Relaxed structures from a DFT study of an O vacancy holding one H in amorphous Ga-Zn oxide (Ga:Zn = 1:2)

They can include metastable forms and reference structures, such as a clean host or a free molecule. Learned potentials proposed many of the starting structures, and made any amorphous part.

A periodic cell (Ga24O84Zn48), relaxed in r2SCAN:
156
Lattice="12.5606 0 0 0 12.5606 0 0 0 12.5606" pbc="T T T"
O 4.537 5.922 0.041
O 3.004 3.446 0.135
Zn 7.904 7.302 0.198
Zn 3.947 9.958 0.348
O 2.093 10.715 0.441
Zn 5.249 0.25 0.576
O 12.027 3.768 0.592
Ga 5.962 4.872 0.694
Zn 1.301 4.398 0.828
O 9.469 8.186 0.899
Ga 8.111 11.685 1.028
O 0.26 0.307 1.054
Zn 2.958 6.592 1.167
O 3.591 1.065 1.256
Zn 0.989 9.338 1.254
Ga 11.357 11.77 1.434
O 6.875 0.39 1.562
Zn 0.031 2.103 1.623
O 6.869 6.228 1.637
O 3.791 8.229 1.631
O 11.642 9.928 1.604
Zn 2.259 12.239 1.698
O 5.47 3.529 1.839
O 7.323 10.194 1.759
Ga 3.496 2.839 1.889
Zn 5.675 7.805 1.913
O 9.638 12.177 1.927
Zn 11.062 4.429 2.142
O 4.269 10.858 2.137
Zn 10.282 7.291 2.273
O 1.611 2.993 2.43
O 1.836 5.64 2.401
Ga 5.894 10.549 2.868
O 11.259 2.563 2.962
O 11.532 6.167 3.081
O 1.199 8.802 3.088
Zn 8.177 9.122 3.091
Zn 3.11 9.37 3.091
O 9.293 4.542 3.179
Zn 7.832 5.863 3.321
Zn 6.924 0.843 3.463
Zn 0.768 6.95 3.46
Zn 11.963 9.683 3.506
O 3.741 3.723 3.626
O 6.092 8.793 3.582
O 11.771 11.693 3.591
O 2.275 12.222 3.649
Zn 9.48 2.73 3.738
Ga 5.564 3.726 3.716
O 8.902 7.473 3.714
Ga 2.066 4.397 3.842
Zn 9.789 11.963 3.947
O 6.068 11.76 4.24
O 5.934 2.12 4.443
O 8.824 1.117 4.452
O 6.487 5.114 4.496
O 8.763 10.396 4.489
Zn 12.297 2.576 4.551
Zn 3.969 11.832 4.582
Ga 0.733 12.111 4.587
Zn 10.314 5.582 4.672
O 3.636 9.865 4.855
O 1.54 6.045 5.014
O 11.39 8.89 5.093
O 1.371 3.411 5.273
O 11.185 3.99 5.44
Zn 9.463 8.516 5.449
Zn 5.159 8.752 5.374
O 0.309 1.034 5.57
O 4.515 6.958 5.604
Zn 7.301 11.046 5.658
O 0.987 10.791 5.919
Zn 0.375 4.895 6.059
Ga 5.895 5.912 6.074
Zn 5.187 1.712 6.218
O 9.903 6.682 6.198
Zn 2.432 9.659 6.322
Zn 8.601 1.391 6.377
Zn 2.788 6.678 6.422
Ga 11.966 10.006 6.417
O 4.302 12.498 6.363
Zn 1.927 1.898 6.533
O 10.988 11.555 6.701
O 5.889 10.032 6.776
O 8.633 4.319 7.048
O 6.926 2.004 7.138
O 3.629 2.486 7.099
O 7.046 7.026 7.059
O 8.866 9.384 7.119
O 8.156 12.176 7.096
Zn 11.823 0.684 7.245
Zn 10.521 3.849 7.25
O 5.498 4.551 7.288
O 2.737 8.299 7.492
Ga 8.634 6.125 7.576
Zn 11.29 7.132 7.581
Ga 9.467 11.031 7.614
O 12.098 5.29 7.741
Ga 4.937 11.413 7.668
O 10.327 1.937 7.775
O 2.476 5.186 7.756
O 11.942 8.923 7.899
Zn 7.176 9.015 7.912
Ga 7.09 3.713 7.952
O 0.983 1.021 8.132
Ga 3.864 3.996 8.085
Zn 7.355 0.88 8.827
O 9.836 6.759 8.811
Ga 1.007 5.319 8.902
O 6.081 12.021 9.03
O 7.438 5.351 9.1
O 3.591 11.383 9.069
Zn 6.272 6.841 9.234
Zn 1.796 12.112 9.16
Zn 2.968 7.862 9.314
O 10.213 10.955 9.307
Ga 11.622 9.729 9.533
O 7.219 2.801 9.585
O 1.188 6.999 9.648
Ga 10.09 2.005 9.699
Zn 0.837 2.158 9.703
O 6.701 8.694 9.701
O 4.035 3.702 9.889
O 4.472 6.679 9.886
O 0.591 10.698 9.95
O 8.897 0.685 10.086
O 0.794 3.995 10.131
O 9.799 3.715 10.343
Ga 4.795 12.061 10.357
O 11.665 1.692 10.589
Ga 8.102 4.474 10.637
Ga 10.091 6.878 10.592
Zn 5.615 2.84 10.68
O 10.674 8.659 10.7
O 1.741 0.73 10.841
Ga 9.583 11.737 10.865
Zn 11.59 4.005 11.24
Zn 3.32 4.839 11.249
O 3.364 8.752 11.21
Zn 1.693 9.825 11.242
O 4.832 1.13 11.262
O 11.541 6.002 11.313
Zn 6.744 9.829 11.272
Ga 0.575 6.883 11.387
O 8.654 6.129 11.455
Ga 4.729 7.499 11.52
Zn 12.559 0.161 11.55
O 6.714 4.061 11.824
O 8.194 11.05 11.844
Zn 3.005 1.69 11.869
O 5.219 11.088 11.872
O 11.028 11.543 12.019
O 1.897 5.906 12.192
O 0.431 8.519 12.174
O 6.161 8.261 12.435
Zn 10.905 9.167 12.522

A periodic cell (Ga24HO83Zn48, charge +1), relaxed in r2SCAN:
156
Lattice="12.5606 0 0 0 12.5606 0 0 0 12.5606" pbc="T T T"
O 4.507 5.835 0.113
O 3.037 3.323 0.166
Zn 7.929 7.319 0.225
Zn 5.307 0.233 0.439
Zn 3.977 9.877 0.37
O 12.043 3.787 0.654
Ga 5.98 4.838 0.729
O 0.027 0.384 0.872
Zn 1.349 4.288 0.878
O 9.476 8.261 0.975
Ga 8.04 11.684 0.97
H 0.835 12.431 1.127
O 3.633 0.885 1.227
Zn 1.194 9.812 1.157
Ga 11.158 11.721 1.164
Zn 2.967 6.473 1.351
O 6.876 0.459 1.455
O 11.722 10.022 1.492
O 6.899 6.198 1.642
Zn 12.502 2.122 1.679
O 7.258 10.203 1.713
O 3.847 8.072 1.781
O 9.576 12.197 1.841
Ga 3.589 2.632 1.867
O 5.468 3.502 1.889
Zn 2.661 11.829 1.911
Zn 5.712 7.724 2.028
O 4.297 10.71 2.099
Zn 11.068 4.474 2.18
Zn 10.312 7.29 2.298
O 1.646 2.817 2.365
O 1.917 5.532 2.696
O 1.169 8.764 2.907
Zn 8.28 9.13 2.933
Ga 5.9 10.47 2.926
O 11.261 2.609 3.04
O 11.548 6.166 3.095
O 9.269 4.552 3.17
Zn 3.056 9.177 3.17
Zn 6.853 0.795 3.332
Zn 7.802 5.859 3.36
Zn 12.089 9.768 3.415
Zn 9.401 2.722 3.604
Zn 0.774 6.965 3.571
O 6.141 8.764 3.648
O 11.84 11.772 3.581
O 3.774 3.268 3.711
O 8.886 7.465 3.69
Ga 5.583 3.641 3.767
Ga 2.114 4.029 3.752
O 2.387 12.369 3.762
Zn 9.871 11.966 3.881
O 8.769 1.083 4.23
O 6.022 11.759 4.221
O 8.758 10.442 4.325
O 6.422 5.1 4.5
O 6.148 2.098 4.559
Ga 0.775 12.204 4.589
Zn 12.18 2.678 4.708
Zn 10.26 5.632 4.668
Zn 3.999 11.82 4.712
O 3.604 9.856 4.855
O 11.329 9.043 4.976
O 1.319 3.646 5.317
O 1.083 6.767 5.448
Zn 9.453 8.57 5.367
Zn 5.12 8.739 5.415
O 11.172 4.127 5.508
O 0.362 1.141 5.588
O 4.47 6.929 5.554
Zn 7.346 10.948 5.602
Zn 7.946 1.405 5.905
O 0.984 10.857 5.91
Zn 0.277 5.158 6.004
Ga 5.874 5.941 6.087
O 9.898 6.765 6.18
Zn 5.066 1.788 6.279
Ga 11.935 10.072 6.341
Zn 2.733 6.836 6.375
Zn 2.382 9.712 6.364
O 4.306 12.553 6.452
Zn 1.887 1.984 6.571
O 5.888 10.042 6.742
O 11.003 11.648 6.679
O 8.771 9.554 6.94
O 7.054 7.06 7.028
O 8.099 12.295 6.958
O 3.549 2.679 7.06
O 8.636 4.366 7.058
O 6.786 2.084 7.212
Zn 11.849 0.748 7.273
Zn 10.532 3.892 7.318
O 5.51 4.625 7.346
Zn 11.328 7.175 7.516
O 2.986 8.448 7.516
Ga 9.43 11.173 7.503
Ga 8.65 6.179 7.556
Ga 4.993 11.402 7.678
O 12.111 5.35 7.827
O 11.942 8.984 7.832
O 2.577 5.449 7.923
Zn 7.197 9.022 7.871
O 10.628 2.094 7.964
Ga 7.11 3.791 7.999
Ga 3.869 4.124 8.131
O 1.035 1.037 8.166
Zn 7.406 0.929 8.768
O 9.847 6.861 8.78
Ga 0.999 5.391 8.962
O 6.149 12.029 9.022
O 7.487 5.402 9.138
Zn 3.083 7.509 9.11
O 3.639 11.353 9.069
Zn 1.873 12.111 9.12
O 10.107 10.902 9.217
Zn 6.367 6.898 9.348
Ga 11.568 9.747 9.469
O 7.275 2.854 9.609
Zn 0.872 2.204 9.716
O 6.77 8.74 9.673
Ga 10.163 2.072 9.764
O 1.268 7.062 9.797
O 4.047 3.721 9.912
O 0.588 10.672 9.943
O 8.946 0.726 10.004
O 4.555 6.675 9.983
O 0.901 4.044 10.193
Ga 4.844 12.059 10.323
O 9.832 3.762 10.444
Ga 10.133 6.879 10.559
O 11.728 1.797 10.701
Zn 5.645 2.864 10.662
Ga 8.132 4.499 10.678
O 10.759 8.65 10.709
Ga 9.473 11.714 10.75
O 1.744 0.664 10.82
Zn 1.714 9.473 10.897
O 4.846 1.141 11.206
Zn 12.502 0.079 11.269
Zn 11.64 4.022 11.295
Zn 3.285 4.751 11.328
Zn 6.703 9.794 11.272
O 11.583 6.035 11.351
O 8.695 6.18 11.468
Ga 0.625 6.883 11.539
O 3.385 8.756 11.467
Ga 4.694 7.426 11.647
O 8.125 11.069 11.788
O 10.965 11.569 11.837
Zn 3.002 1.579 11.867
O 6.737 4.064 11.852
O 5.195 11.081 11.854
O 0.562 8.572 12.272
O 1.888 5.848 12.368
O 6.158 8.232 12.459
Zn 11.038 9.014 12.547

A periodic cell (Ga24HO83Zn48, charge +1), relaxed in HSE06:
156
Lattice="12.5606 0 0 0 12.5606 0 0 0 12.5606" pbc="T T T"
O 4.516 5.843 0.116
O 3.044 3.329 0.162
Zn 7.933 7.31 0.222
Zn 5.318 0.248 0.423
Zn 3.979 9.895 0.355
O 12.048 3.789 0.652
Ga 5.987 4.843 0.727
O 0.005 0.371 0.881
Zn 1.353 4.29 0.869
O 9.486 8.229 0.965
Ga 8.034 11.683 0.972
Ga 11.136 11.706 1.131
H 0.801 12.413 1.125
O 3.65 0.902 1.224
Zn 1.165 9.8 1.167
Zn 2.964 6.473 1.348
O 6.875 0.455 1.455
O 11.7 10.023 1.496
O 6.896 6.202 1.639
Zn 12.502 2.123 1.67
O 7.259 10.207 1.721
O 3.843 8.074 1.765
O 9.574 12.198 1.828
Ga 3.597 2.646 1.854
O 5.482 3.509 1.884
Zn 2.677 11.866 1.933
Zn 5.708 7.735 2.008
O 4.29 10.709 2.095
Zn 11.075 4.476 2.18
Zn 10.286 7.289 2.328
O 1.651 2.812 2.35
O 1.909 5.524 2.679
O 1.163 8.764 2.915
Ga 5.891 10.478 2.917
O 11.27 2.613 3.037
Zn 8.249 9.139 2.976
O 11.544 6.164 3.095
O 9.268 4.556 3.164
Zn 3.053 9.186 3.151
Zn 6.849 0.793 3.336
Zn 7.797 5.853 3.354
Zn 12.099 9.787 3.428
Zn 9.41 2.717 3.57
Zn 0.77 6.958 3.57
O 6.133 8.774 3.634
O 11.843 11.77 3.614
O 3.777 3.296 3.678
Ga 2.111 4.025 3.732
O 8.868 7.468 3.702
Ga 5.583 3.644 3.76
O 2.383 12.373 3.787
Zn 9.87 11.973 3.867
O 8.762 1.094 4.22
O 6.02 11.756 4.213
O 8.758 10.455 4.332
O 6.418 5.097 4.499
O 6.135 2.104 4.55
Ga 0.775 12.203 4.612
Zn 12.187 2.675 4.706
Zn 10.27 5.616 4.672
Zn 4 11.811 4.724
O 3.601 9.848 4.848
O 11.331 9.053 4.987
O 1.328 3.635 5.294
O 1.109 6.739 5.433
Zn 9.466 8.562 5.379
Zn 5.117 8.738 5.405
O 11.185 4.12 5.512
O 0.36 1.142 5.597
O 4.486 6.927 5.567
Zn 7.344 10.951 5.605
Zn 7.959 1.399 5.907
O 0.982 10.851 5.923
Zn 0.3 5.14 6.009
Ga 5.882 5.933 6.09
O 9.901 6.755 6.182
Zn 5.076 1.793 6.283
Zn 2.382 9.697 6.35
Zn 2.746 6.823 6.384
Ga 11.933 10.076 6.352
O 4.322 12.556 6.453
Zn 1.893 1.983 6.578
O 5.88 10.045 6.743
O 11.011 11.645 6.717
O 8.763 9.558 6.936
O 7.06 7.048 7.031
O 8.109 12.293 6.955
O 3.555 2.684 7.058
O 8.642 4.368 7.067
O 6.8 2.09 7.206
Zn 11.854 0.755 7.284
Zn 10.539 3.895 7.317
O 5.518 4.621 7.349
Zn 11.326 7.173 7.523
O 2.968 8.438 7.518
Ga 9.428 11.166 7.505
Ga 8.653 6.176 7.556
Ga 4.998 11.409 7.678
O 12.129 5.357 7.82
O 11.93 8.988 7.839
O 2.581 5.433 7.926
Zn 7.187 9.015 7.86
O 10.637 2.104 7.979
Ga 7.118 3.792 8.001
Ga 3.879 4.12 8.132
O 1.043 1.043 8.171
Zn 7.407 0.933 8.764
O 9.85 6.841 8.781
Ga 1.005 5.389 8.96
O 6.149 12.033 9.018
O 7.487 5.396 9.141
Zn 3.086 7.514 9.117
O 3.645 11.372 9.063
Zn 1.869 12.115 9.137
O 10.082 10.886 9.222
Zn 6.371 6.895 9.36
Ga 11.556 9.754 9.472
O 7.274 2.853 9.604
Zn 0.859 2.201 9.724
O 6.784 8.736 9.667
Ga 10.159 2.073 9.771
O 1.275 7.051 9.8
O 4.057 3.728 9.91
O 0.575 10.675 9.947
O 8.95 0.724 9.996
O 4.56 6.688 9.997
O 0.881 4.045 10.181
Ga 4.847 12.064 10.315
O 9.822 3.749 10.464
Ga 10.132 6.88 10.556
O 11.719 1.793 10.702
Zn 5.652 2.868 10.661
Ga 8.132 4.499 10.679
O 10.761 8.646 10.705
Ga 9.459 11.713 10.745
O 1.74 0.672 10.83
Zn 1.687 9.479 10.926
O 4.849 1.141 11.196
Zn 12.496 0.087 11.275
Zn 11.632 4.028 11.297
Zn 3.308 4.76 11.333
Zn 6.705 9.795 11.263
O 11.579 6.04 11.35
O 8.693 6.182 11.454
Ga 0.625 6.87 11.532
O 3.378 8.764 11.46
Ga 4.684 7.439 11.657
O 5.196 11.09 11.841
O 8.12 11.078 11.791
O 10.954 11.573 11.821
Zn 3.014 1.581 11.866
O 6.744 4.065 11.855
O 0.549 8.55 12.278
O 1.894 5.849 12.359
O 6.158 8.233 12.452
Zn 11.037 8.978 12.553

A periodic cell (Ga24HO83Zn48, charge +1), relaxed in r2SCAN:
156
Lattice="12.5606 0 0 0 12.5606 0 0 0 12.5606" pbc="T T T"
Zn 10.981 9.081 0.019
O 4.531 5.83 0.349
Zn 7.974 7.323 0.281
Zn 3.576 10.261 0.261
Zn 5.252 0.308 0.396
Zn 1.381 4.131 0.473
O 12.053 3.763 0.629
Ga 6.044 4.839 0.782
O 0.272 0.302 0.991
O 9.51 8.247 1.047
Ga 8.081 11.679 0.952
Zn 1.163 9.705 1.156
O 3.662 0.9 1.278
Ga 11.319 11.811 1.314
O 6.876 0.447 1.377
O 3.83 8.096 1.435
Zn 2.918 6.377 1.518
O 11.763 10.035 1.516
Zn 0.026 2.065 1.642
Ga 3.616 2.666 1.715
O 6.965 6.192 1.683
O 7.269 10.216 1.711
Zn 2.35 12.128 1.79
O 9.615 12.157 1.847
O 5.541 3.44 1.859
Zn 5.71 7.727 1.97
O 4.16 10.728 2.114
O 1.705 3.033 2.184
Zn 11.221 4.495 2.222
Zn 10.336 7.285 2.397
Ga 5.826 10.478 2.813
O 1.195 8.78 2.942
O 11.358 2.614 3.022
Zn 8.235 9.121 2.954
Zn 3.083 9.25 3.016
O 2.128 5.764 3.099
O 9.346 4.548 3.201
O 11.62 6.179 3.169
Zn 6.816 0.773 3.253
Zn 7.84 5.823 3.414
Zn 12.045 9.729 3.419
Zn 9.479 2.694 3.551
O 3.792 3.207 3.632
O 6.039 8.764 3.573
O 11.772 11.748 3.596
Ga 5.58 3.593 3.744
Ga 2.179 4.057 3.711
O 8.857 7.472 3.724
O 2.263 12.312 3.707
Zn 0.803 7.05 3.826
Zn 9.791 11.928 3.873
O 5.987 11.738 4.147
O 8.763 1.088 4.176
O 8.716 10.404 4.37
O 6.161 2.051 4.547
O 6.399 5.061 4.493
Zn 3.93 11.753 4.585
Ga 0.71 12.14 4.613
Zn 12.216 2.655 4.715
Zn 10.334 5.563 4.714
O 3.531 9.79 4.82
O 11.304 9.007 4.982
O 1.371 3.587 5.266
Zn 9.415 8.518 5.409
Zn 5.069 8.704 5.353
O 0.347 1.094 5.62
O 11.233 4.07 5.577
O 4.419 6.913 5.64
Zn 7.268 10.932 5.571
O 0.983 6.858 5.732
Zn 7.875 1.397 5.818
O 0.968 10.815 5.949
Zn 0.397 5.076 6.076
Ga 5.853 5.923 6.079
Zn 5.066 1.695 6.235
O 9.944 6.719 6.189
O 4.261 12.481 6.346
Zn 2.39 9.642 6.379
Ga 11.919 10.016 6.358
Zn 1.902 1.9 6.54
Zn 2.729 6.847 6.586
O 5.851 10.003 6.699
O 10.962 11.594 6.678
O 7.116 7.041 6.865
O 8.098 12.291 6.917
O 8.73 9.481 6.997
O 3.56 2.536 7.088
O 6.777 2.07 7.198
O 8.682 4.351 7.15
Zn 11.82 0.651 7.262
O 5.493 4.585 7.341
Zn 10.588 3.94 7.402
Zn 11.405 7.116 7.494
Ga 9.374 11.111 7.5
Ga 8.646 6.198 7.557
Ga 4.937 11.365 7.617
O 3.008 8.484 7.667
Zn 7.097 8.897 7.84
O 2.541 5.275 7.872
O 12.151 5.289 7.885
O 11.926 8.959 7.862
Ga 7.106 3.788 7.984
Ga 3.864 4.023 8.088
O 1.013 0.982 8.21
O 10.953 2.187 8.18
Zn 7.417 0.868 8.687
O 9.883 6.823 8.772
O 6.125 11.998 8.943
Ga 1.059 5.366 9.01
O 3.604 11.405 9.027
O 7.393 5.474 9.137
Zn 1.79 12.027 9.1
O 10.097 10.93 9.216
Zn 0.322 2.35 9.339
Zn 3.128 7.882 9.437
Ga 11.54 9.762 9.473
O 7.355 2.873 9.584
Zn 6.271 6.887 9.712
O 6.623 8.744 9.66
O 1.335 7.004 9.823
Ga 10.081 2.077 9.864
O 4.031 3.605 9.909
O 8.919 0.697 9.986
O 0.535 10.719 9.95
O 0.86 3.959 10.191
Ga 4.854 12.053 10.267
O 4.434 6.643 10.351
O 9.802 3.788 10.473
Ga 10.147 6.927 10.549
Ga 8.128 4.583 10.646
Zn 5.789 2.826 10.678
O 10.702 8.706 10.731
O 11.672 1.822 10.81
Ga 9.506 11.703 10.788
O 1.901 0.575 10.984
Zn 3.109 2.165 11.034
O 4.862 1.163 11.104
Zn 1.585 9.68 11.136
Zn 11.575 4.068 11.326
Zn 3.587 5.011 11.295
O 11.583 6.052 11.334
O 3.343 8.877 11.256
Zn 6.644 9.784 11.299
O 8.683 6.246 11.436
Zn 12.484 0.249 11.53
Ga 0.643 6.87 11.538
H 2.301 0.076 11.719
O 6.725 4.14 11.815
O 5.108 11.116 11.84
O 8.104 11.058 11.764
O 10.966 11.617 11.925
Ga 4.503 7.586 12.04
O 0.465 8.528 12.279
O 1.92 5.884 12.415
O 3.157 3.378 12.534
O 6.21 8.217 12.475

A periodic cell (Ga24HO83Zn48, charge +1), relaxed in HSE06:
156
Lattice="12.5606 0 0 0 12.5606 0 0 0 12.5606" pbc="T T T"
Zn 10.986 9.031 0.027
O 4.536 5.842 0.337
Zn 7.975 7.313 0.277
Zn 3.607 10.228 0.257
Zn 5.261 0.31 0.384
Zn 1.384 4.134 0.49
O 12.055 3.769 0.635
Ga 6.041 4.846 0.779
O 0.229 0.315 0.994
O 9.516 8.217 1.039
Ga 8.073 11.675 0.952
Zn 1.139 9.688 1.161
O 3.682 0.915 1.279
Ga 11.297 11.799 1.257
O 6.878 0.445 1.376
O 3.828 8.113 1.423
Zn 2.916 6.4 1.496
O 11.743 10.039 1.512
Zn 0.016 2.072 1.656
Ga 3.622 2.674 1.716
O 6.955 6.197 1.678
O 7.259 10.221 1.715
Zn 2.407 12.133 1.826
O 9.614 12.152 1.829
O 5.548 3.454 1.86
Zn 5.706 7.743 1.947
O 4.157 10.737 2.115
O 1.708 3.026 2.185
Zn 11.214 4.498 2.221
Zn 10.307 7.284 2.429
Ga 5.819 10.489 2.815
O 1.193 8.787 2.949
O 11.357 2.627 3.034
Zn 8.206 9.134 2.986
Zn 3.082 9.256 3.02
O 2.12 5.756 3.063
O 9.336 4.556 3.197
O 11.612 6.178 3.168
Zn 6.817 0.772 3.256
Zn 7.826 5.822 3.407
Zn 12.06 9.759 3.427
Zn 9.48 2.696 3.528
O 3.795 3.23 3.612
O 6.027 8.774 3.561
O 11.778 11.746 3.634
Ga 5.582 3.596 3.741
Ga 2.18 4.063 3.699
O 8.833 7.478 3.733
O 2.267 12.312 3.735
Zn 0.804 7.04 3.809
Zn 9.797 11.938 3.854
O 5.986 11.739 4.147
O 8.756 1.097 4.165
O 8.716 10.422 4.368
O 6.154 2.058 4.541
O 6.396 5.055 4.499
Zn 3.935 11.747 4.614
Ga 0.713 12.141 4.634
Zn 12.228 2.663 4.721
Zn 10.338 5.552 4.715
O 3.532 9.786 4.825
O 11.303 9.018 4.982
O 1.379 3.593 5.251
Zn 9.426 8.517 5.413
Zn 5.066 8.702 5.352
O 0.353 1.101 5.628
O 11.242 4.072 5.583
O 4.438 6.907 5.643
Zn 7.273 10.936 5.577
O 1.012 6.845 5.708
Zn 7.88 1.392 5.816
O 0.962 10.812 5.962
Zn 0.408 5.078 6.075
Ga 5.858 5.911 6.087
Zn 5.075 1.705 6.243
O 9.936 6.711 6.189
Zn 2.377 9.625 6.372
Ga 11.911 10.021 6.361
O 4.277 12.488 6.36
Zn 1.909 1.903 6.549
Zn 2.744 6.832 6.585
O 5.846 10.008 6.701
O 10.969 11.594 6.713
O 7.112 7.025 6.887
O 8.106 12.292 6.917
O 8.722 9.494 6.983
O 3.565 2.55 7.085
O 6.79 2.077 7.193
O 8.685 4.347 7.161
Zn 11.831 0.658 7.267
Zn 10.595 3.945 7.401
O 5.5 4.582 7.352
Zn 11.388 7.115 7.5
Ga 9.374 11.111 7.503
Ga 8.646 6.189 7.557
Ga 4.944 11.37 7.624
O 3.006 8.473 7.66
Zn 7.096 8.9 7.83
O 2.549 5.268 7.881
O 12.162 5.298 7.879
O 11.907 8.959 7.857
Ga 7.113 3.785 7.993
Ga 3.871 4.021 8.098
O 1.019 0.992 8.217
O 10.954 2.195 8.191
Zn 7.414 0.869 8.685
O 9.876 6.807 8.774
O 6.125 12 8.947
Ga 1.061 5.366 9.005
O 3.607 11.42 9.024
O 7.393 5.456 9.146
Zn 1.783 12.025 9.111
O 10.074 10.902 9.221
Zn 0.299 2.361 9.331
Zn 3.123 7.871 9.43
Ga 11.535 9.758 9.469
O 7.35 2.859 9.583
Zn 6.276 6.882 9.696
O 6.639 8.736 9.652
O 1.333 6.996 9.825
Ga 10.072 2.084 9.868
O 4.034 3.602 9.915
O 0.541 10.69 9.927
O 8.934 0.691 9.97
O 0.858 3.965 10.178
O 4.441 6.639 10.339
Ga 4.852 12.054 10.264
O 9.787 3.78 10.49
Ga 10.147 6.921 10.545
Zn 5.791 2.832 10.681
Ga 8.125 4.583 10.655
O 10.714 8.693 10.726
O 11.662 1.851 10.813
Ga 9.501 11.701 10.779
O 1.898 0.572 10.995
O 4.869 1.159 11.1
Zn 3.124 2.156 11.056
Zn 1.569 9.664 11.141
Zn 11.569 4.063 11.332
Zn 3.581 5.011 11.294
O 11.579 6.046 11.327
O 3.337 8.865 11.25
Zn 6.652 9.784 11.285
O 8.684 6.246 11.428
Ga 0.639 6.854 11.531
Zn 12.482 0.3 11.554
H 2.282 0.057 11.72
O 6.732 4.138 11.825
O 5.115 11.115 11.827
O 8.11 11.061 11.767
O 10.97 11.639 11.893
Ga 4.512 7.583 12.014
O 0.46 8.502 12.284
O 1.918 5.877 12.408
O 3.162 3.381 12.543
O 6.208 8.216 12.463

A periodic cell (Ga24HO83Zn48, charge +1), relaxed in r2SCAN:
156
Lattice="12.5606 0 0 0 12.5606 0 0 0 12.5606" pbc="T T T"
O 2.984 3.423 0.136
Zn 10.122 9.464 0.053
Zn 7.659 7.366 0.346
Zn 4.644 9.806 0.369
Zn 5.415 0.326 0.463
O 12.028 3.802 0.656
Ga 5.939 4.944 0.677
Zn 1.293 4.362 0.792
O 0.378 0.292 1.087
H 11.714 7.202 1.063
Zn 0.192 8.509 1.101
Ga 8.125 11.674 1.103
O 3.749 1.019 1.225
Zn 2.957 6.466 1.219
O 9.104 8.301 1.205
O 7.01 0.538 1.44
Ga 11.428 11.767 1.387
O 11.421 9.926 1.53
Zn 12.441 2.098 1.558
Ga 3.719 2.813 1.766
O 5.533 3.532 1.806
O 6.709 6.245 1.758
O 7.176 10.275 1.792
O 9.706 12.202 1.884
Zn 2.113 0.457 2.127
O 4.197 10.519 2.055
Zn 10.411 7.283 2.212
Zn 11.092 4.448 2.253
O 3.825 7.661 2.293
O 1.704 2.544 2.363
O 1.767 5.343 2.521
O 1.07 8.698 2.834
Zn 8.2 9.009 2.946
O 11.268 2.522 3.002
Zn 2.948 9.236 2.999
Ga 5.772 10.323 2.983
O 9.246 4.4 3.053
Zn 7.946 5.788 3.198
Zn 5.391 7.131 3.183
Zn 6.815 0.728 3.338
O 11.521 6.047 3.271
Zn 9.373 2.581 3.465
Zn 0.772 6.837 3.482
Zn 12.032 9.71 3.463
O 3.795 3.47 3.588
O 11.847 11.708 3.572
Ga 5.63 3.664 3.704
Ga 2.027 3.901 3.662
O 9.021 7.341 3.731
O 6.24 8.756 3.883
Zn 9.833 11.876 3.875
O 2.296 12.33 3.86
O 8.747 0.998 4.236
O 5.978 11.712 4.199
O 8.768 10.339 4.347
O 6.473 5.153 4.388
O 6.093 2.098 4.484
Zn 12.096 2.623 4.708
Zn 10.214 5.674 4.724
Zn 3.974 11.786 4.695
Ga 0.697 12.147 4.71
O 3.579 9.841 4.758
O 11.394 9.025 5.092
O 1.268 3.579 5.257
O 1.183 6.664 5.334
O 4.631 6.874 5.274
Zn 9.497 8.559 5.375
O 11.111 4.089 5.497
O 0.285 1.117 5.638
Zn 5.02 8.799 5.61
Zn 7.366 10.93 5.584
Zn 8.021 1.36 5.926
Zn 0.217 5.146 5.894
Ga 5.997 5.931 6.04
O 0.973 10.828 6.022
Zn 2.878 6.699 6.106
Zn 5.1 1.774 6.229
Zn 2.355 9.63 6.245
O 9.919 6.786 6.284
O 4.298 12.554 6.433
Zn 1.871 1.991 6.549
Ga 11.932 10.031 6.499
O 11.04 11.647 6.741
O 5.918 10.1 6.79
O 3.566 2.673 6.977
O 8.889 9.558 6.995
O 8.155 12.277 7.011
O 8.651 4.408 7.084
O 7.061 7.075 7.059
O 6.827 2.091 7.152
O 3.279 8.367 7.201
Zn 10.526 3.864 7.314
O 5.573 4.618 7.269
Zn 11.839 0.756 7.365
Ga 8.674 6.208 7.632
Ga 9.487 11.175 7.606
Zn 11.325 7.165 7.652
Ga 5.007 11.467 7.699
O 12.133 5.315 7.763
O 2.673 5.446 7.755
Zn 7.275 9.076 7.838
Ga 7.146 3.786 8
Ga 3.931 4.103 8.047
O 11.951 8.966 8.002
O 10.602 2.097 8.053
O 1.054 1.088 8.181
Zn 7.476 0.958 8.77
Ga 1.08 5.354 8.801
Zn 3.108 7.441 8.82
O 9.825 6.901 8.887
O 6.196 12.093 9.005
O 3.686 11.423 9.134
O 7.479 5.42 9.173
Zn 1.873 12.157 9.156
Zn 6.396 6.968 9.287
O 10.247 10.998 9.318
O 7.302 2.823 9.574
O 1.354 7.036 9.563
O 6.934 8.774 9.635
Zn 0.919 2.266 9.71
Ga 11.668 9.774 9.667
O 4.127 3.77 9.835
O 4.57 6.81 9.839
Ga 10.151 2.137 9.857
O 0.741 10.677 9.899
O 1.16 4.102 10.129
O 8.964 0.767 10.157
Ga 4.938 12.14 10.339
O 9.795 3.822 10.51
Zn 5.7 2.937 10.639
Ga 8.158 4.642 10.745
Ga 10.108 6.99 10.671
O 1.79 0.763 10.84
O 11.78 1.998 10.769
O 10.664 8.772 10.896
Zn 1.98 9.623 10.864
Ga 9.671 11.825 10.869
O 11.643 6.032 11.091
O 4.899 1.22 11.222
Zn 3.154 4.751 11.17
Zn 6.932 9.844 11.188
Zn 11.624 4.076 11.302
Ga 0.657 6.925 11.285
Ga 4.679 7.468 11.534
Zn 0.069 0.339 11.569
O 8.678 6.289 11.604
O 3.512 8.9 11.638
Zn 3.081 1.668 11.843
O 6.755 4.134 11.843
O 5.527 11.219 11.823
O 0.696 8.631 11.88
O 8.519 10.854 11.976
O 11.141 11.761 11.978
O 1.861 5.923 12.259
O 6.096 8.378 12.308
O 4.481 5.863 12.505
